Relaxed structures from a DFT study of one Zr atom on free-standing pristine graphene

They can include metastable forms and reference structures, such as a clean host or a free molecule. Learned potentials proposed many of the starting structures, and made any amorphous part.

A slab (C72Zr, net moment 1 μB), relaxed in r2SCAN+rVV10:
73
Lattice="14.7285 0 0 -7.3642 12.7552 0 0 0 14" pbc="T T F"
C 1.236 0.714 5.991
C 3.687 0.712 6
C 6.138 0.708 6.004
C 8.588 0.708 6.004
C 11.039 0.712 6.001
C 13.491 0.714 5.992
C -0.001 1.429 5.991
C 2.468 1.426 6.001
C 4.911 1.419 6.002
C 7.363 1.417 6.005
C 9.815 1.42 6.004
C 12.258 1.426 6.003
C 2.46 2.838 5.997
C 4.91 2.836 6.002
C 7.363 2.836 6.005
C 9.816 2.836 6.005
C 12.267 2.838 6.001
C -0.001 2.851 6.001
C 3.684 3.545 6
C 6.137 3.544 6.004
C 8.588 3.545 6.006
C 11.042 3.545 6.004
C -1.229 3.55 5.999
C 1.226 3.55 5.997
C -1.228 4.964 6.001
C 1.226 4.964 5.999
C 3.682 4.963 6
C 6.137 4.96 6.003
C 8.589 4.96 6.006
C 11.044 4.963 6.004
C -2.458 5.671 6.003
C -0.001 5.672 6.001
C 2.455 5.671 5.999
C 4.908 5.669 6.001
C 7.363 5.667 6.005
C 9.818 5.669 6.005
C -2.456 7.086 6.004
C -0.001 7.088 6.003
C 2.454 7.086 6
C 4.906 7.084 6.001
C 7.363 7.084 6.003
C 9.82 7.085 6.005
C -3.683 7.793 6.005
C -1.228 7.796 6.004
C 1.225 7.796 6.002
C 3.68 7.793 6
C 6.136 7.792 6.001
C 8.59 7.792 6.004
C -3.68 9.211 6.004
C -1.227 9.211 6.005
C 1.225 9.211 6.003
C 3.678 9.211 6
C 6.136 9.205 6
C 8.59 9.205 6.002
C -4.905 9.918 6.002
C -2.454 9.92 6.005
C -0.001 9.92 6.004
C 2.452 9.92 6.002
C 4.902 9.917 5.999
C 7.363 9.905 6.003
C -4.896 11.33 6.004
C -2.453 11.336 6.004
C -0.001 11.338 6.004
C 2.451 11.336 6.002
C 4.894 11.33 6.002
C 7.363 11.327 5.992
C -6.129 12.042 5.993
C -3.677 12.044 6.001
C -1.226 12.048 6.004
C 1.223 12.048 6.004
C 3.675 12.043 6
C 6.126 12.041 5.992
Zr -0.001 0.001 8.009

A slab (C72Zr, net moment 1 μB), relaxed in r2SCAN+rVV10:
73
Lattice="14.7285 0 0 -7.3642 12.7552 0 0 0 14" pbc="T T F"
C 1.21 0.725 5.998
C 3.671 0.712 5.996
C 6.122 0.71 5.999
C 8.574 0.71 6.001
C 11.027 0.71 6.001
C 13.478 0.712 5.997
C -0.017 1.424 5.994
C 2.438 1.424 5.994
C 4.895 1.419 5.996
C 7.349 1.418 5.999
C 9.8 1.418 5.999
C 12.253 1.419 5.997
C -0.017 2.837 5.993
C 2.437 2.838 5.993
C 4.893 2.837 5.994
C 7.348 2.834 5.995
C 9.801 2.834 5.995
C 12.256 2.837 5.993
C -1.247 3.545 5.992
C 1.21 3.545 5.993
C 3.667 3.545 5.993
C 6.119 3.543 5.993
C 8.574 3.541 5.994
C 11.029 3.543 5.993
C -1.245 4.96 5.992
C 1.21 4.962 5.994
C 3.665 4.96 5.994
C 6.118 4.959 5.993
C 8.574 4.958 5.992
C 11.031 4.958 5.991
C -2.471 5.666 5.992
C -0.016 5.67 5.994
C 2.436 5.67 5.996
C 4.891 5.667 5.995
C 7.347 5.666 5.993
C 9.801 5.666 5.992
C -2.469 7.085 5.995
C -0.015 7.085 5.998
C 2.436 7.085 6
C 4.889 7.085 5.998
C 7.347 7.079 5.994
C 9.802 7.079 5.993
C -3.694 7.791 5.995
C -1.243 7.794 5.999
C 1.21 7.794 6.001
C 3.663 7.794 6.001
C 6.114 7.791 5.997
C 8.574 7.779 5.998
C -3.685 9.204 6.001
C -1.242 9.21 6.001
C 1.21 9.212 6.004
C 3.662 9.21 6.004
C 6.105 9.204 6.003
C 8.574 9.201 5.991
C -4.917 9.916 5.992
C -2.466 9.917 6
C -0.015 9.921 6.004
C 2.435 9.921 6.006
C 4.886 9.917 6.003
C 7.338 9.915 5.992
C -4.917 11.344 5.992
C -2.466 11.342 6
C -0.014 11.337 6.004
C 2.435 11.337 6.006
C 4.886 11.341 6.003
C 7.338 11.343 5.993
C -1.242 12.049 6.001
C 1.21 12.046 6.004
C 3.662 12.049 6.004
C -6.154 12.058 5.991
C -3.685 12.055 6.001
C 6.105 12.055 6.004
Zr 8.57 10.629 8.009

A slab (C72Zr, net moment 1 μB), relaxed in r2SCAN+rVV10:
73
Lattice="14.7285 0 0 -7.3642 12.7552 0 0 0 14" pbc="T T F"
C 1.209 0.688 0.001
C 3.679 0.691 0.013
C 6.122 0.697 0.01
C 8.574 0.699 0.009
C 11.026 0.697 0.008
C 13.469 0.691 0.009
C -0.027 1.402 0
C 2.446 1.403 0.004
C 4.897 1.404 0.011
C 7.349 1.408 0.01
C 9.798 1.408 0.009
C 12.25 1.404 0.007
C -0.027 2.83 0.002
C 2.446 2.83 0.005
C 4.898 2.829 0.01
C 7.349 2.824 0.01
C 9.798 2.824 0.009
C 12.25 2.828 0.008
C -1.26 3.542 0.013
C 1.21 3.544 0.004
C 3.679 3.542 0.014
C 6.121 3.535 0.011
C 8.573 3.533 0.01
C 11.026 3.535 0.01
C -1.251 4.954 0.01
C 1.21 4.967 0.014
C 3.67 4.954 0.011
C 6.121 4.952 0.011
C 8.574 4.952 0.011
C 11.027 4.952 0.011
C -2.476 5.66 0.011
C -0.018 5.666 0.01
C 2.437 5.666 0.011
C 4.895 5.661 0.011
C 7.348 5.661 0.011
C 9.799 5.66 0.012
C -2.474 7.079 0.011
C -0.018 7.08 0.011
C 2.436 7.08 0.011
C 4.892 7.079 0.01
C 7.347 7.076 0.011
C 9.8 7.076 0.012
C -3.7 7.785 0.011
C -1.248 7.787 0.011
C 1.209 7.787 0.011
C 3.666 7.787 0.01
C 6.118 7.786 0.01
C 8.573 7.783 0.011
C -3.698 9.2 0.01
C -1.246 9.202 0.011
C 1.209 9.204 0.011
C 3.664 9.202 0.009
C 6.117 9.201 0.009
C 8.573 9.2 0.01
C -4.928 9.908 0.01
C -2.472 9.908 0.01
C -0.017 9.912 0.011
C 2.436 9.912 0.01
C 4.891 9.909 0.008
C 7.346 9.908 0.009
C -4.928 11.321 0.009
C -2.47 11.327 0.01
C -0.016 11.327 0.011
C 2.435 11.327 0.009
C 4.888 11.327 0.007
C 7.346 11.322 0.007
C -6.155 12.021 0.011
C -3.694 12.034 0.009
C -1.244 12.036 0.011
C 1.209 12.036 0.01
C 3.662 12.036 0.008
C 6.113 12.034 0.006
Zr 1.209 2.114 2.02
